Relaxed structures: Fm-3m LaSb(100) on Fm-3m CdF2(111)

3 cells of LaSb(100) on 5 of CdF2(111), with [001] along [1-21]; the film is strained by +0.7% and −3.1% in the plane and +0.5% along its normal. The learned potential PET-MAD placed the film on the substrate, for up to three pairs of terminations. DFT then relaxed up to 6 Å on each side of the interface, with the rest of the substrate held and the rest of the film rigid, and the same atoms of each slab alone.

The interface (30 Cd, 60 F, 12 La and 12 Sb atoms), relaxed in r2SCAN+rVV10:
114
Lattice="0 6.5872 0 -9.5078 -3.2936 0 0 0 43.2" pbc="T T F"
F -9.506 -3.29 6.782
F -7.605 0.004 6.782
F -3.802 0.004 6.782
F -5.703 3.297 6.782
F -1.9 3.297 6.782
Cd -7.603 -2.194 7.561
Cd -9.504 1.1 7.561
Cd -5.701 1.1 7.561
Cd -1.898 1.1 7.561
Cd -3.8 4.394 7.561
F -9.506 -1.096 8.356
F -5.703 -1.096 8.356
F -7.604 2.197 8.356
F -3.801 2.197 8.356
F -1.899 5.491 8.356
F -7.605 -2.195 9.9
F -9.507 1.099 9.9
F -5.704 1.099 9.9
F -1.9 1.099 9.9
F -3.802 4.393 9.9
Cd -5.704 -1.098 10.662
Cd -7.606 2.196 10.662
Cd -3.803 2.196 10.662
Cd 0.001 2.196 10.662
Cd -1.901 5.489 10.662
F -7.607 0 11.445
F -3.803 0 11.445
F 0 0 11.445
F -5.705 3.293 11.445
F -1.902 3.293 11.445
F -5.705 -1.098 12.984
F -7.606 2.196 12.984
F -3.803 2.196 12.984
F 0 2.196 12.984
F -1.902 5.489 12.984
Cd -7.606 0 13.76
Cd -3.803 0 13.76
Cd 0 0 13.76
Cd -5.705 3.294 13.76
Cd -1.902 3.294 13.76
F -7.606 -2.196 14.537
F -5.705 1.098 14.537
F -1.902 1.098 14.537
F -3.803 4.391 14.537
F 0 4.391 14.537
F -7.606 0 16.089
F -3.803 0 16.089
F 0 0 16.089
F -5.705 3.294 16.089
F -1.902 3.294 16.089
Cd -7.606 -2.196 16.866
Cd -5.705 1.098 16.866
Cd -1.902 1.098 16.866
Cd -3.803 4.391 16.866
Cd 0 4.391 16.866
F -5.705 -1.098 17.642
F -7.606 2.196 17.642
F -3.803 2.196 17.642
F 0 2.196 17.642
F -1.902 5.489 17.642
F -7.618 -2.191 19.169
F -1.903 1.045 19.201
F -9.474 1.119 19.215
F -5.692 1.109 19.172
F -3.838 4.41 19.216
Cd -1.902 5.493 19.867
Cd -9.421 -1.078 19.984
Cd -5.755 -1.115 20.012
Cd -7.557 2.179 20.016
Cd -3.889 2.216 19.986
F -1.9 3.182 20.577
F -7.515 0.043 20.77
F -3.919 0.025 20.794
F -9.396 3.322 20.792
F -5.801 3.344 20.785
F -1.903 5.36 22.037
F -3.984 2.381 22.35
F -9.322 -0.913 22.356
F -5.79 -1.179 22.673
F -7.528 2.104 22.659
Cd -1.899 3.192 22.796
Cd -3.748 -0.119 23.001
Cd -0.057 6.468 22.997
F -1.902 1.044 23.286
Cd -7.648 0.02 23.626
Cd -5.668 3.314 23.608
F -3.21 4.505 24.115
F -0.594 4.51 24.117
F -8.019 -2.367 24.22
F -5.291 0.943 24.22
La -1.904 4.206 26.2
Sb -1.905 0.879 26.447
Sb -8.189 0.716 26.462
Sb -5.13 4.015 26.455
La -8.267 -2.53 26.563
La -5.049 0.767 26.563
La -1.902 0.771 29.735
Sb -1.902 4.075 29.686
Sb -8.236 -2.552 29.81
La -8.252 0.741 29.754
Sb -5.075 0.745 29.809
La -5.059 4.037 29.752
La -8.24 -2.542 33.044
Sb -8.241 0.754 33.015
La -5.071 0.752 33.044
Sb -1.903 0.754 33.015
Sb -5.072 4.047 33.015
La -1.901 4.046 33.044
La -8.239 0.757 36.18
La -1.9 0.757 36.18
La -5.069 4.05 36.18
Sb -8.239 -2.536 36.352
Sb -5.07 0.758 36.352
Sb -1.901 4.051 36.352

The strained slab of Fm-3m LaSb(100) alone (12 La and 12 Sb atoms), relaxed in r2SCAN+rVV10:
24
Lattice="0 6.5872 0 -9.5078 -3.2936 0 0 0 23.04" pbc="T T F"
Sb -8.231 0.751 6.575
Sb -1.893 0.751 6.575
Sb -5.062 4.045 6.575
La -8.231 -2.543 6.698
La -5.062 0.751 6.698
La -1.893 4.044 6.698
Sb -8.232 -2.544 9.898
La -8.232 0.747 9.861
Sb -5.062 0.749 9.898
La -1.893 0.748 9.861
La -5.062 4.041 9.861
Sb -1.893 4.043 9.898
Sb -8.233 0.747 13.136
Sb -1.894 0.747 13.136
Sb -5.064 4.04 13.136
La -8.232 -2.549 13.164
La -5.062 0.745 13.164
La -1.893 4.039 13.164
La -8.23 0.75 16.301
La -1.892 0.75 16.301
La -5.061 4.043 16.301
Sb -8.231 -2.543 16.473
Sb -5.061 0.751 16.473
Sb -1.892 4.044 16.473
